Relaxed crystal structures

Sc2GeO5 (C2/c), relaxed in HSE06:
{"group": "C2/c", "cell": {"a": 10.911, "b": 10.481, "c": 10.651, "beta": 93.52}, "sites": [["Sc", "8f", 0.0112, 0.1408, 0.4299], ["Sc", "8f", 0.1548, 0.3508, 0.9385], ["Sc", "8f", 0.1767, 0.3154, 0.2453], ["Ge", "4e", 0, 0.8567, 0.25], ["Ge", "8f", 0.1675, 0.3938, 0.5437], ["O", "4e", 0, 0.237, 0.25], ["O", "8f", 0.0126, 0.0479, 0.6149], ["O", "8f", 0.032, 0.3067, 0.5463], ["O", "8f", 0.1365, 0.23, 0.7809], ["O", "8f", 0.1543, 0.4556, 0.1128], ["O", "8f", 0.1663, 0.2029, 0.0752], ["O", "8f", 0.1758, 0.4536, 0.3882], ["O", "8f", 0.1972, 0.1777, 0.3963]]}

Sc2SiO5 (C2/c), relaxed in HSE06:
{"group": "C2/c", "cell": {"a": 13.633, "b": 6.424, "c": 10.002, "beta": 120.9}, "sites": [["Sc", "8f", 0.5463, 0.7548, 0.4903], ["Sc", "8f", 0.1413, 0.3852, 0.8454], ["Si", "8f", 0.3191, 0.5976, 0.191], ["O", "8f", 0.4192, 0.5316, 0.3652], ["O", "8f", 0.3691, 0.7939, 0.1411], ["O", "8f", 0.2025, 0.656, 0.1889], ["O", "8f", 0.2973, 0.4141, 0.0683], ["O", "8f", 0.0126, 0.4063, 0.8911]]}

Sc2SiO5 (C2/c), relaxed in HSE06:
{"group": "C2/c", "cell": {"a": 10.669, "b": 10.367, "c": 10.491, "beta": 95.17}, "sites": [["Sc", "8f", 0.0165, 0.1415, 0.4307], ["Sc", "8f", 0.1501, 0.3502, 0.9374], ["Sc", "8f", 0.1814, 0.316, 0.2478], ["Si", "4e", 0, 0.8647, 0.25], ["Si", "8f", 0.1669, 0.401, 0.5446], ["O", "4e", 0, 0.2393, 0.25], ["O", "8f", 0.0144, 0.0478, 0.6216], ["O", "8f", 0.0415, 0.3127, 0.5434], ["O", "8f", 0.1276, 0.2212, 0.7829], ["O", "8f", 0.1514, 0.4604, 0.1141], ["O", "8f", 0.1663, 0.2033, 0.0758], ["O", "8f", 0.1786, 0.4513, 0.3968], ["O", "8f", 0.206, 0.1695, 0.3938]]}

Tb2SiO5 (P21/c), relaxed in HSE06:
{"group": "P2_1/c", "cell": {"a": 9.079, "b": 6.925, "c": 6.709, "beta": 106.81}, "sites": [["Tb", "4e", 0.1195, 0.1421, 0.4287], ["Tb", "4e", 0.5277, 0.6251, 0.2325], ["Si", "4e", 0.2013, 0.5875, 0.4679], ["O", "4e", 0.2064, 0.4279, 0.6523], ["O", "4e", 0.1288, 0.454, 0.2644], ["O", "4e", 0.3851, 0.6352, 0.5103], ["O", "4e", 0.1005, 0.776, 0.4669], ["O", "4e", 0.3847, 0.3806, 0.0556]]}

Y2GeO5 (C2/c), relaxed in HSE06:
{"group": "C2/c", "cell": {"a": 11.389, "b": 11.218, "c": 11.263, "beta": 95.52}, "sites": [["Y", "8f", 0.0158, 0.1407, 0.43], ["Y", "8f", 0.1505, 0.353, 0.9359], ["Y", "8f", 0.1818, 0.3199, 0.2493], ["Ge", "4e", 0, 0.8632, 0.25], ["Ge", "8f", 0.1667, 0.3975, 0.5474], ["O", "4e", 0, 0.2381, 0.25], ["O", "8f", 0.013, 0.0499, 0.6207], ["O", "8f", 0.0404, 0.3096, 0.5438], ["O", "8f", 0.1283, 0.2221, 0.7827], ["O", "8f", 0.1504, 0.4634, 0.1149], ["O", "8f", 0.1666, 0.2099, 0.0767], ["O", "8f", 0.1797, 0.4502, 0.4004], ["O", "8f", 0.205, 0.1728, 0.3921]]}

Sc2GeO5 (P-1), relaxed in r2SCAN:
{"group": "P-1", "cell": {"a": 7.717, "b": 8.666, "c": 6.21, "alpha": 91.25, "beta": 101.04, "gamma": 105.77}, "sites": [["Sc", "2i", 0.3415, 0.7043, 0.4623], ["Sc", "2i", 0.2964, 0.6983, 0.9513], ["Sc", "2i", 0.096, 0.3795, 0.6304], ["Sc", "2i", 0.1204, 0.9275, 0.1784], ["Ge", "2i", 0.2945, 0.0596, 0.7169], ["Ge", "2i", 0.2836, 0.3341, 0.1746], ["O", "2i", 0.1041, 0.1544, 0.1189], ["O", "2i", 0.1317, 0.6919, 0.191], ["O", "2i", 0.2674, 0.4518, 0.95], ["O", "2i", 0.2837, 0.9375, 0.9377], ["O", "2i", 0.1078, 0.1436, 0.6666], ["O", "2i", 0.1292, 0.6279, 0.6359], ["O", "2i", 0.2808, 0.4444, 0.4146], ["O", "2i", 0.2958, 0.9439, 0.4824], ["O", "2i", 0.4903, 0.2775, 0.2298], ["O", "2i", 0.4922, 0.2256, 0.7624]]}

Sc2SiO5 (P-1), relaxed in HSE06:
{"group": "P-1", "cell": {"a": 7.562, "b": 8.488, "c": 6.141, "alpha": 91.21, "beta": 101.1, "gamma": 105.65}, "sites": [["Sc", "2i", 0.3494, 0.7047, 0.4644], ["Sc", "2i", 0.3012, 0.6999, 0.9529], ["Sc", "2i", 0.0973, 0.3759, 0.6301], ["Sc", "2i", 0.1246, 0.9344, 0.1831], ["Si", "2i", 0.2923, 0.0577, 0.7173], ["Si", "2i", 0.2813, 0.335, 0.1738], ["O", "2i", 0.1112, 0.1649, 0.1214], ["O", "2i", 0.1362, 0.6965, 0.1951], ["O", "2i", 0.2659, 0.4474, 0.9623], ["O", "2i", 0.281, 0.9425, 0.9262], ["O", "2i", 0.1145, 0.1368, 0.6715], ["O", "2i", 0.1335, 0.6264, 0.6362], ["O", "2i", 0.2791, 0.4387, 0.4016], ["O", "2i", 0.2937, 0.9484, 0.4959], ["O", "2i", 0.4802, 0.2846, 0.2249], ["O", "2i", 0.4828, 0.2125, 0.7611]]}

PbY2O5 (Pnma), relaxed in r2SCAN:
{"group": "Pnma", "cell": {"a": 7.55, "b": 11.081, "c": 5.431}, "sites": [["Y", "8d", 0.1264, 0.0723, 0.724], ["Pb", "4c", 0.3779, 0.25, 0.2499], ["O", "4c", 0.1239, 0.25, 0.4627], ["O", "8d", 0.4164, 0.1029, 0.491], ["O", "8d", 0.3439, 0.0929, -0.006]]}

Sc2GeO5 (Pnnm), relaxed in HSE06:
{"group": "Pnnm", "cell": {"a": 8.534, "b": 8.598, "c": 6.237}, "sites": [["Sc", "4e", 0, 0, 0.2404], ["Sc", "4g", 0.3595, 0.1392, 0.5], ["Ge", "4g", 0.2386, 0.2524, 0], ["O", "4g", 0.4251, 0.3622, 0.5], ["O", "4g", 0.4118, 0.3643, 0], ["O", "4g", 0.0978, 0.3986, 0], ["O", "8h", 0.2217, 0.1365, 0.2315]]}

Sc2SnO5 (Pnnm), relaxed in r2SCAN:
{"group": "Pnnm", "cell": {"a": 8.69, "b": 8.921, "c": 6.42}, "sites": [["Sc", "4e", 0, 0, 0.2475], ["Sc", "4g", 0.3647, 0.1352, 0.5], ["Sn", "4g", 0.2342, 0.2406, 0], ["O", "4g", 0.4504, 0.3547, 0.5], ["O", "4g", 0.4234, 0.3645, 0], ["O", "4g", 0.0956, 0.4078, 0], ["O", "8h", 0.2234, 0.1168, 0.2506]]}

Lu2GeO5 (Pnnm), relaxed in HSE06:
{"group": "Pnnm", "cell": {"a": 8.868, "b": 8.922, "c": 6.568}, "sites": [["Lu", "4e", 0, 0, 0.24], ["Lu", "4g", 0.3515, 0.1387, 0.5], ["Ge", "4g", 0.2322, 0.2563, 0], ["O", "4g", 0.4215, 0.3623, 0.5], ["O", "4g", 0.3965, 0.3698, 0], ["O", "4g", 0.0944, 0.3955, 0], ["O", "8h", 0.2183, 0.1448, 0.2216]]}
